Relaxed structures from a DFT study of the Σ13 (510)[001] symmetric tilt grain boundary in bcc Nb

They can include metastable forms and reference structures, such as a clean host or a free molecule. Learned potentials proposed many of the starting structures, and made any amorphous part.

One form of the boundary (Nb40), relaxed in r2SCAN:
{"group": "C222_1", "cell": {"a": 3.303, "b": 16.844, "c": 26.2}, "sites": [["Nb", "4b", 0, 0.332, 0.75], ["Nb", "4b", 0, 0.4744, 0.25], ["Nb", "8c", 0.0433, 0.0604, 0.3135], ["Nb", "8c", 0.0736, 0.3636, 0.6148], ["Nb", "8c", 0.0805, 0.0199, 0.4381], ["Nb", "8c", 0.0827, 0.4427, 0.3688], ["Nb", "8c", 0.0854, 0.2446, 0.3373], ["Nb", "8c", 0.0889, 0.4026, 0.4904], ["Nb", "8c", 0.0946, 0.2124, 0.4616], ["Nb", "8c", 0.0971, 0.1739, 0.5847], ["Nb", "8c", 0.0971, 0.1443, 0.7017]]}

One form of the boundary (Nb38), relaxed in r2SCAN:
{"group": "C222_1", "cell": {"a": 3.303, "b": 16.844, "c": 24.953}, "sites": [["Nb", "4a", 0.0984, 0.5, 0], ["Nb", "4b", 0, 0.2378, 0.75], ["Nb", "4b", 0, 0.4318, 0.75], ["Nb", "8c", 0.0465, 0.1548, 0.1833], ["Nb", "8c", 0.0765, 0.2697, 0.8933], ["Nb", "8c", 0.0868, 0.3382, 0.1571], ["Nb", "8c", 0.0886, 0.4627, 0.874], ["Nb", "8c", 0.0899, 0.1155, 0.0526], ["Nb", "8c", 0.0926, 0.3075, 0.0257], ["Nb", "8c", 0.0991, 0.0791, 0.9232], ["Nb", "8c", 0.0999, 0.0514, 0.8003]]}

One form of the boundary (Nb40), relaxed in r2SCAN:
{"group": "P2_1", "cell": {"a": 3.303, "b": 26.2, "c": 8.583, "beta": 101.1}, "sites": [["Nb", "2a", 0.0084, 0.109, 0.1947], ["Nb", "2a", 0.0243, 0.3494, 0.0514], ["Nb", "2a", 0.0265, 0.7306, 0.8853], ["Nb", "2a", 0.0637, 0.9846, 0.2727], ["Nb", "2a", 0.1389, 0.4682, 0.1147], ["Nb", "2a", 0.1688, 0.2621, 0.5109], ["Nb", "2a", 0.1693, 0.8494, 0.3358], ["Nb", "2a", 0.186, 0.5899, 0.1947], ["Nb", "2a", 0.1928, 0.1378, 0.5752], ["Nb", "2a", 0.2108, 0.7143, 0.2727], ["Nb", "2a", 0.2298, 0.0147, 0.652], ["Nb", "2a", 0.2599, 0.8977, 0.7112], ["Nb", "2a", 0.3396, 0.4367, 0.5109], ["Nb", "2a", 0.3817, 0.561, 0.5752], ["Nb", "2a", 0.3951, 0.286, 0.8794], ["Nb", "2a", 0.3992, 0.1614, 0.9603], ["Nb", "2a", 0.4238, 0.6841, 0.652], ["Nb", "2a", 0.4401, 0.0375, 0.0397], ["Nb", "2a", 0.4542, 0.8011, 0.7113], ["Nb", "2a", 0.4818, 0.4129, 0.8794]]}

One form of the boundary (Nb40), relaxed in r2SCAN:
{"group": "P2_1", "cell": {"a": 3.303, "b": 26.2, "c": 8.583, "beta": 101.1}, "sites": [["Nb", "2a", 0.0196, 0.6114, 0.6206], ["Nb", "2a", 0.0447, 0.2233, 0.7883], ["Nb", "2a", 0.0593, 0.9869, 0.4605], ["Nb", "2a", 0.0756, 0.3402, 0.8477], ["Nb", "2a", 0.1013, 0.863, 0.54], ["Nb", "2a", 0.1061, 0.7384, 0.6208], ["Nb", "2a", 0.1187, 0.4633, 0.9246], ["Nb", "2a", 0.1618, 0.5876, 0.989], ["Nb", "2a", 0.2387, 0.1267, 0.789], ["Nb", "2a", 0.2693, 0.0096, 0.8481], ["Nb", "2a", 0.2882, 0.3101, 0.227], ["Nb", "2a", 0.3074, 0.8865, 0.925], ["Nb", "2a", 0.3142, 0.4345, 0.3051], ["Nb", "2a", 0.3292, 0.1749, 0.1641], ["Nb", "2a", 0.3323, 0.7622, 0.9894], ["Nb", "2a", 0.3623, 0.5562, 0.3851], ["Nb", "2a", 0.4353, 0.0397, 0.2275], ["Nb", "2a", 0.4726, 0.2937, 0.6143], ["Nb", "2a", 0.4771, 0.6749, 0.4487], ["Nb", "2a", 0.4917, 0.9153, 0.3055]]}

The cleaved cell (Nb40), relaxed in r2SCAN:
40
Lattice="3.3034 0 0 1.6517 8.4221 0 0 0 39.1996" pbc="T T F"
Nb 1.744 6.167 7.139
Nb 3.387 0.977 7.741
Nb 3.404 4.265 8.128
Nb 3.401 7.406 8.879
Nb 1.767 2.276 9.403
Nb 1.769 5.492 10.148
Nb 0.12 0.295 10.749
Nb 3.463 3.522 11.379
Nb 3.461 6.745 12.154
Nb 1.856 1.609 12.667
Nb 1.876 4.817 13.391
Nb 1.873 8.053 14
Nb 3.602 2.909 14.607
Nb 3.534 6.119 15.401
Nb 1.94 0.947 15.841
Nb 1.955 4.295 16.65
Nb 1.811 7.409 17.292
Nb 3.664 2.445 17.693
Nb 3.316 5.617 18.949
Nb 1.664 0.452 18.95
Nb 2.955 2.483 20.201
Nb 1.509 7.427 20.618
Nb 1.357 4.328 21.257
Nb 1.357 0.981 22.043
Nb 3.061 6.134 22.508
Nb 2.974 2.915 23.28
Nb 4.71 8.069 23.877
Nb 1.38 4.832 24.531
Nb 1.412 1.599 25.238
Nb 3.115 6.756 25.792
Nb 3.115 3.541 26.506
Nb 3.181 0.27 27.074
Nb 1.535 5.455 27.783
Nb 1.566 2.243 28.458
Nb 3.236 7.437 29.05
Nb 3.229 4.217 29.784
Nb 3.249 0.928 30.33
Nb 1.593 6.209 31.054
Nb 1.603 2.929 31.456
Nb 3.257 8.109 32.061

The cleaved cell (Nb40), relaxed in r2SCAN:
40
Lattice="3.3034 0 0 1.6517 8.4221 0 0 0 39.1996" pbc="T T F"
Nb 1.845 2.978 6.855
Nb 1.838 6.215 7.48
Nb 3.497 1.07 7.855
Nb 3.499 4.21 8.596
Nb 3.496 7.492 9.151
Nb 1.855 2.294 9.856
Nb 1.852 5.512 10.492
Nb 0.205 0.307 11.123
Nb 3.539 3.547 11.844
Nb 3.52 6.798 12.467
Nb 1.904 1.613 13.057
Nb 1.901 4.845 13.756
Nb 1.877 8.091 14.367
Nb 3.591 2.928 15.025
Nb 3.494 6.149 15.751
Nb 1.895 0.978 16.239
Nb 1.88 4.339 17.032
Nb 1.731 7.433 17.657
Nb 3.584 2.496 18.092
Nb 1.577 0.456 19.327
Nb 3.217 5.619 19.326
Nb 2.886 2.429 20.603
Nb 4.735 7.409 20.985
Nb 1.295 4.296 21.622
Nb 1.317 0.953 22.452
Nb 3.025 6.115 22.858
Nb 2.966 2.916 23.684
Nb 4.696 8.061 24.253
Nb 1.39 4.82 24.867
Nb 1.419 1.617 25.632
Nb 3.118 6.762 26.123
Nb 3.117 3.56 26.93
Nb 3.164 0.323 27.502
Nb 1.511 5.463 28.089
Nb 1.524 2.263 28.902
Nb 3.197 7.358 29.333
Nb 3.192 4.143 30.088
Nb 3.201 0.828 30.742
Nb 1.549 6.114 31.287
Nb 3.204 7.881 32.345
